Relaxed structures from a DFT study of a regular O atom (as a self-trapping site) near the interface of amorphous HfO2 on amorphous In3GaZn2O8

They can include metastable forms and reference structures, such as a clean host or a free molecule. Learned potentials proposed many of the starting structures, and made any amorphous part.

A periodic cell (Ga20Hf80In60O320Zn40, charge +1, net moment 1 μB), relaxed in HSE06:
520
Lattice="11 11 0 -11 11 0 0 0 26.6804" pbc="T T T"
O 4.316 5.782 0.322
In 1.704 9.242 0.273
O 4.338 16.762 0.321
In 1.723 20.23 0.27
O -5.962 11.027 0.522
O 5.034 11.034 0.542
Ga 0.827 4.077 0.75
O -7.515 8.277 0.71
O 3.47 8.289 0.721
Ga 0.821 15.076 0.758
O -0.496 5.393 0.929
O -0.505 16.387 0.912
In -1.367 1.828 0.954
In -1.372 12.821 0.957
O 0.401 7.781 1.118
Zn -5.936 12.886 1.102
Zn 5.064 12.894 1.121
O 0.412 18.771 1.113
O -3.973 5.299 1.43
Zn -4.104 7.385 1.423
Zn 6.901 7.406 1.431
O -3.979 16.316 1.43
O -3.583 9.672 1.466
O 7.427 9.672 1.474
O -2.152 7.353 1.562
O -2.145 18.358 1.563
In -1.4 9.396 1.794
In -1.389 20.399 1.795
O 0.599 2.584 1.902
O 0.688 10.212 1.902
In -9.101 11.938 1.921
O 0.589 13.587 1.911
O 0.696 21.207 1.89
O 1.934 5.062 1.97
In -6.147 9.519 1.955
In 4.837 9.525 1.971
In 1.889 11.943 1.953
O 1.933 16.063 1.97
In 3.652 6.522 2.114
In 3.66 17.52 2.1
Zn -3.792 11.412 2.307
Zn 7.212 11.41 2.319
In -2.108 5.272 2.359
Ga 0.725 6.456 2.404
O -7.445 13.151 2.427
O 3.553 13.154 2.441
Zn -5.065 15.134 2.447
In -2.11 16.276 2.353
Ga 0.734 17.461 2.409
O -1.774 11.411 2.481
O 9.232 11.413 2.481
O -4.558 13.287 2.508
O 6.446 13.288 2.519
Zn 5.944 15.136 2.472
O -1.827 3.21 2.773
O -5.625 7.624 2.754
O 5.369 7.631 2.756
O -1.835 14.214 2.772
O -7.894 10.407 2.912
O 3.099 10.409 2.933
Zn 3.019 3.814 3.271
O 2.109 7.361 3.265
Zn 3.018 14.821 3.279
O 2.121 18.365 3.261
O 4.6 5.039 3.444
O 4.598 16.04 3.45
O -5.242 10.706 3.55
O 5.757 10.709 3.555
O -0.517 5.984 3.661
In 1.512 9.249 3.7
O -0.513 16.98 3.655
In 1.524 20.255 3.695
Zn -6.803 11.843 3.842
O -0.762 9.102 3.885
Zn 4.199 11.847 3.855
O -0.752 20.102 3.884
In 0.001 3.348 4.003
Zn -3.24 13.445 3.972
Zn 7.771 13.443 3.979
In -0.006 14.354 4.004
O -3.117 5.63 4.242
O -3.111 16.635 4.242
O 0.648 1.281 4.309
O 0.648 12.281 4.306
In -1.076 11.122 4.524
In 9.928 11.12 4.526
In -5.251 6.588 4.667
In 5.753 6.587 4.664
In -1.785 7.394 4.675
In -1.781 18.395 4.671
O 1.845 3.989 4.759
O 1.839 14.992 4.762
O -3.742 8.104 4.87
O 7.261 8.106 4.864
O -3.008 11.683 4.944
O 7.995 11.679 4.947
In -4.387 9.943 5.327
In 6.611 9.941 5.331
O -7.548 12.313 5.503
O 3.449 12.317 5.512
O -1.203 3.681 5.638
O -1.206 14.68 5.641
O 3.813 6.909 5.673
O -9.173 9.295 5.743
O 1.822 9.293 5.747
O -3.942 14.103 5.683
O 7.061 14.099 5.688
O 3.813 17.908 5.677
Ga -2.916 4.659 5.856
Ga -2.916 15.66 5.854
In 2.59 5.261 6.218
In 2.59 16.259 6.223
O -6.28 9.709 6.324
O 4.717 9.71 6.326
In -9.488 12.114 6.253
In 1.508 12.113 6.256
O -4.691 5.519 6.352
O -4.69 16.522 6.351
Ga -7.668 8.469 6.518
Ga 3.33 8.468 6.518
O -0.37 11.02 6.53
O 10.634 11.019 6.53
O -1.118 7.913 6.555
O -1.115 18.914 6.552
Ga -6.759 11.406 6.912
Ga 4.237 11.405 6.918
Zn -5.5 14.601 6.875
Zn 5.5 14.599 6.877
Zn 0.295 9.16 6.981
In -3.391 12.431 6.953
In 7.609 12.428 6.959
Zn 0.299 20.16 6.979
O -3.58 10.367 7.206
O 7.418 10.364 7.209
O -5.45 12.576 7.397
O 5.549 12.574 7.399
O 3.826 4.264 7.495
O -2.193 5.299 7.457
O 1.013 5.502 7.486
O 3.826 15.261 7.496
O -2.194 16.302 7.455
O 1.008 16.503 7.485
In -0.432 3.962 7.662
In -0.435 14.962 7.663
O 0.84 2.24 7.92
Ga -1.858 7.031 7.946
O -8.279 11.282 7.913
O 2.716 11.28 7.916
O 0.836 13.239 7.921
Ga -1.856 18.033 7.943
O -1.929 2.305 8.07
O -1.933 13.305 8.07
Zn -4.643 6.054 8.17
Zn -4.636 17.052 8.171
O 2.808 8.103 8.252
O 2.808 19.106 8.251
In -0.711 11.57 8.568
In 10.295 11.571 8.566
O -3.468 7.549 8.742
O 7.533 7.548 8.741
O -4.672 15.085 8.808
O 6.327 15.083 8.81
O 0.465 9.757 8.868
O 0.468 20.757 8.867
Zn 1.469 6.712 8.98
Zn 1.465 17.713 8.976
In -3.977 9.655 9.087
In 7.022 9.653 9.089
O -0.594 7.012 9.29
O -0.596 18.014 9.292
Zn -5.586 12.321 9.41
Zn 5.414 12.321 9.414
Zn -8.871 12.925 9.355
Zn 2.127 12.921 9.355
In 4.299 4.467 9.539
In -8.393 9.783 9.526
In 2.601 9.779 9.527
In 4.299 15.462 9.542
O -5.992 10.389 9.576
O 5.002 10.388 9.576
In -2.983 3.36 9.744
O -1.973 10.037 9.738
O 9.028 10.036 9.735
O -3.719 12.258 9.725
O 7.282 12.257 9.72
In -2.987 14.356 9.747
O -0.966 4.231 9.791
O -5.739 6.417 9.825
O 5.265 6.415 9.833
O -0.973 15.231 9.789
O -7.019 13.458 9.889
O 3.977 13.453 9.889
O 2.653 16.65 10.247
O 2.659 5.654 10.258
Ga -0.505 8.793 10.262
Ga -0.504 19.795 10.26
O -0.579 1.19 10.517
O -0.586 12.191 10.519
O 1.317 8.028 10.718
O -8.686 11.444 10.742
O 2.31 11.439 10.746
O 1.32 19.028 10.715
Ga -1.2 5.899 10.779
Ga -1.206 16.899 10.779
In -4.001 7.048 10.98
In 7 7.047 10.986
In 3.779 7.181 11.13
In 3.766 18.184 11.117
O 1.649 2.961 11.192
O -2.992 5.266 11.161
O -4.362 9.066 11.158
O 6.627 9.059 11.152
In -2.491 11.579 11.246
In 8.515 11.581 11.238
O 1.643 13.956 11.191
O -2.996 16.262 11.168
O -1.839 7.657 11.326
O -1.845 18.657 11.328
O -7.436 9.144 11.544
Ga -5.843 10.125 11.536
Ga 5.15 10.122 11.533
In -0.391 3.024 11.568
O 3.558 9.14 11.553
In -0.396 14.025 11.567
O -2.486 2.702 11.763
Zn -10.247 11.378 11.841
Zn 0.745 11.379 11.838
O -2.489 13.701 11.767
In -7.438 12.916 11.921
In 3.553 12.913 11.923
O 4.042 4.064 12.119
In 2.034 4.78 12.112
O -0.202 9.684 12.092
O 4.036 15.059 12.11
In 2.026 15.781 12.103
O -0.204 20.684 12.088
O -0.122 5.232 12.171
O -5.578 11.877 12.225
O 5.416 11.874 12.221
O -0.132 16.228 12.169
O -5.606 6.751 12.536
O 5.404 6.751 12.556
In 1.321 8.325 12.789
In 1.318 19.319 12.787
Zn -2.945 4.211 12.897
Zn -2.948 15.207 12.905
O -2.941 10.7 13.026
O 8.041 10.692 13.003
In -1.886 8.795 13.079
In -1.886 19.796 13.08
O -0.158 1.522 13.154
O 2.596 6.6 13.193
O -0.168 12.519 13.155
O 2.585 17.589 13.178
Ga 4.986 5.091 13.269
Ga 4.969 16.099 13.259
O -8.368 12.015 13.571
O 2.629 12.007 13.58
O -5.795 9.855 13.676
O 5.199 9.853 13.676
O -4.601 15.09 13.806
O 6.399 15.117 13.79
O -0.303 7.497 13.865
O -0.307 18.493 13.864
O 1.247 3.949 13.97
Zn -5.134 8.046 13.972
Zn 5.87 8.049 14.002
O 1.238 14.943 13.954
O -3.274 7.745 14.098
O 7.731 7.765 14.123
Hf -4.634 11.41 14.209
Hf 6.363 11.409 14.188
Zn -7.623 10.369 14.33
Zn 3.379 10.365 14.346
O -1.796 4.608 14.411
Hf -0.019 5.59 14.371
O -1.805 15.608 14.421
Hf -0.028 16.585 14.372
Hf 1.207 2.04 14.682
O -8.765 8.77 14.658
O 2.223 8.774 14.683
Zn 9.812 11.735 14.685
Zn -1.212 11.759 14.691
Hf 1.193 13.048 14.671
O 4.334 5.309 15.009
O 4.323 16.303 15
O -5.776 12.926 15.104
O 5.218 12.94 15.076
Hf 3.155 6.99 15.332
Hf 3.132 17.993 15.343
O -10.486 10.961 15.387
O 0.501 10.98 15.4
O 8.093 11.442 15.358
O -2.915 11.457 15.391
Zn -2.711 6.719 15.564
Zn -2.704 17.736 15.585
O -0.549 2.442 15.659
O -6.106 7.972 15.673
O 4.89 8.005 15.702
O -0.55 13.46 15.664
O 1.492 5.954 15.837
Hf -5.162 14.894 15.777
Hf 5.833 14.913 15.753
O 1.485 16.91 15.828
O -5.122 10.761 16.19
O 5.872 10.779 16.185
O -8.528 13.383 16.237
O 2.475 13.378 16.224
O -0.993 5.951 16.255
O -7.864 10.719 16.292
O 3.143 10.702 16.323
O -0.992 16.961 16.263
Hf -1.734 3.867 16.423
O -4.039 5.452 16.39
O -3.507 13.809 16.398
O 7.499 13.812 16.354
Hf -1.745 14.88 16.438
O -4.029 16.452 16.389
Hf -9.613 9.743 16.668
Hf 1.358 9.745 16.651
Hf -6.644 12.212 16.849
Hf 4.335 12.245 16.805
O -3.351 7.934 17.066
O 7.629 7.96 17.089
Hf -5.182 8.926 17.197
Hf 5.821 8.969 17.242
O 2.531 7.838 17.315
Hf -3.204 11.913 17.321
Hf 7.813 11.925 17.268
O -6.325 14.399 17.347
O 4.67 14.431 17.338
O 2.492 18.825 17.267
O -0.192 8.287 17.371
O -0.193 19.293 17.388
O 0.152 4.122 17.591
O 9.502 10.688 17.639
O 0.129 15.114 17.607
Hf 0.613 6.395 17.654
O -1.506 10.681 17.663
Hf 0.654 17.422 17.65
Hf 2.035 3.321 17.915
Hf 1.999 14.312 17.904
O -1.746 2.079 18.232
O -2.354 4.651 18.211
O -2.368 15.654 18.23
Hf -1.954 8.81 18.34
O -5.045 12.271 18.331
O 5.943 12.319 18.265
O -1.752 13.066 18.265
Hf -1.938 19.822 18.341
Hf -3.906 6.019 18.354
O -5.674 7.371 18.433
O 5.288 7.39 18.42
Hf -3.915 17.029 18.353
O -6.489 9.88 18.528
O -3.764 10.024 18.522
O 7.257 10.095 18.518
O 1.329 10.633 18.482
O -9.693 10.682 18.471
O 2.182 5.204 18.712
O 4.545 9.891 18.663
O -7.627 12.891 18.68
O 3.371 12.901 18.669
O 2.189 16.17 18.712
O 0.903 2.147 19.121
O 0.905 13.107 19.102
Hf -0.496 0.567 19.211
Hf 3.506 8.089 19.229
Hf -0.494 11.551 19.232
O -5.021 15.828 19.34
Hf -0.943 3.672 19.429
Hf -7.363 8.137 19.399
Hf -5.745 14.003 19.449
Hf 5.207 14.016 19.412
Hf -0.949 14.665 19.44
O 6.062 15.766 19.388
O -0.332 5.849 19.517
O -2.639 7.179 19.491
O -0.305 16.878 19.51
O -2.643 18.197 19.499
O 1.435 7.712 19.73
O 1.524 18.719 19.758
O -0.983 9.496 20
Hf -5.099 10.693 20.03
Hf 6.035 10.965 20.01
O -0.97 20.502 19.994
Hf 2.54 11.632 20.064
Hf -8.489 11.678 20.09
O 6.775 13.232 20.474
O -4.168 13.467 20.526
Hf 1.511 5.777 20.64
O 3.614 6.629 20.633
Hf 1.539 16.776 20.637
O 3.647 17.541 20.649
O -1.167 1.932 20.695
O -2.302 4.457 20.739
O 2.845 9.626 20.735
O -8.271 9.717 20.741
O -6.472 12.042 20.726
O 4.485 12.048 20.734
O -1.132 12.906 20.713
O -2.266 15.491 20.745
O -5.924 9.024 20.909
O 0.49 3.991 21.034
O 5.213 9.246 21.021
O 0.707 11.139 20.993
O -10.349 11.189 20.995
O 0.503 14.98 21.021
O -6.717 14.707 21.133
Hf -1.691 17.34 21.136
Hf -1.712 6.315 21.152
Hf 0.698 9.056 21.191
O 4.338 14.685 21.153
Hf 0.724 20.077 21.192
O -3.684 10.637 21.39
O 7.356 10.622 21.411
O -8.693 12.933 21.711
O 2.307 12.919 21.685
O 0.098 6.974 21.88
Hf 7.437 14.407 21.933
O 0.113 17.98 21.881
Hf -3.518 14.509 22.02
Hf 0.327 2.139 22.069
O -2.973 7.601 22.081
Hf 0.346 13.139 22.08
O -2.952 18.605 22.103
Hf 4.386 5.51 22.192
Hf 4.411 16.498 22.24
O -4.568 5.16 22.397
O -4.602 16.228 22.389
O 2.263 5.659 22.523
O 2.269 16.638 22.532
Hf -7.087 9.145 22.602
Hf 3.856 9.15 22.68
Hf -2.791 9.511 22.659
Hf 8.248 9.505 22.691
Hf -6.844 13.162 22.653
Hf 4.124 13.155 22.663
O 1.927 8.583 22.843
O -0.775 9.394 22.785
O 1.978 19.558 22.817
O -0.747 20.396 22.809
O -2.102 5.4 23.075
O -6.807 11.048 23.118
O 4.153 11.055 23.15
O -2.156 16.352 23.078
O -2.167 2.634 23.247
O 4.816 7.411 23.241
O 6.169 13.322 23.232
O -6.185 7.366 23.26
O -4.814 13.369 23.265
O -2.115 13.619 23.284
O 4.04 4.075 23.615
O 4.031 15.05 23.631
O 0.609 0.682 23.719
O 0.608 11.675 23.72
O 0.391 3.242 23.804
Hf -3.722 6.569 23.797
Hf 1.333 6.863 23.833
O 0.421 14.246 23.812
Hf -3.733 17.585 23.81
Hf 1.355 17.866 23.822
O -2.38 10.904 24.241
O -3.701 8.628 24.265
O 7.314 8.639 24.28
O 8.632 10.92 24.251
Hf -1.305 4.221 24.546
O -7.782 12.85 24.563
O 3.205 12.853 24.588
Hf -1.288 15.213 24.555
Hf -0.487 10.246 24.684
Hf -3.462 12.697 24.672
Hf 7.521 12.697 24.669
Hf -0.469 21.257 24.703
O -7.226 9.202 24.837
O -0.057 5.898 24.926
O 3.735 9.214 24.859
O -4.861 11.187 24.933
O 6.131 11.182 24.943
O -0.065 16.913 24.902
O -5.236 5.799 24.996
O 5.752 5.822 25.008
O 2.818 6.326 25.021
O 2.819 17.308 25.037
O 0.585 8.501 25.242
O 0.604 19.512 25.241
Hf 1.165 1.919 25.254
Hf -6.871 11.125 25.261
Hf 4.121 11.142 25.291
Hf 1.157 12.905 25.268
O -2.975 3.497 25.479
O -2.574 6.216 25.48
O -2.972 14.507 25.482
O -2.578 17.237 25.483
Hf 3.851 4.343 25.587
Hf -6.498 7.387 25.588
Hf 4.489 7.4 25.619
Hf 3.841 15.326 25.603
Hf -3.699 9.89 26.072
Hf 7.31 9.901 26.085
O -0.148 0.59 26.192
O -0.414 3.135 26.204
O -1.7 9.148 26.216
O -0.16 11.567 26.186
O -0.415 14.118 26.206
O -1.687 20.158 26.221
O 2.153 3.535 26.261
Zn -4.25 4.677 26.311
O 2.147 14.521 26.281
Zn -4.241 15.691 26.309
Hf -0.977 7.106 26.371
O -5.739 14.201 26.403
O 5.264 14.17 26.386
Hf -0.968 18.109 26.364
O -8.624 11.29 26.491
O 2.368 11.297 26.514
O -4.945 8.296 26.551
O 6.047 8.316 26.555
O -3.046 11.962 26.619
O 7.955 11.963 26.62
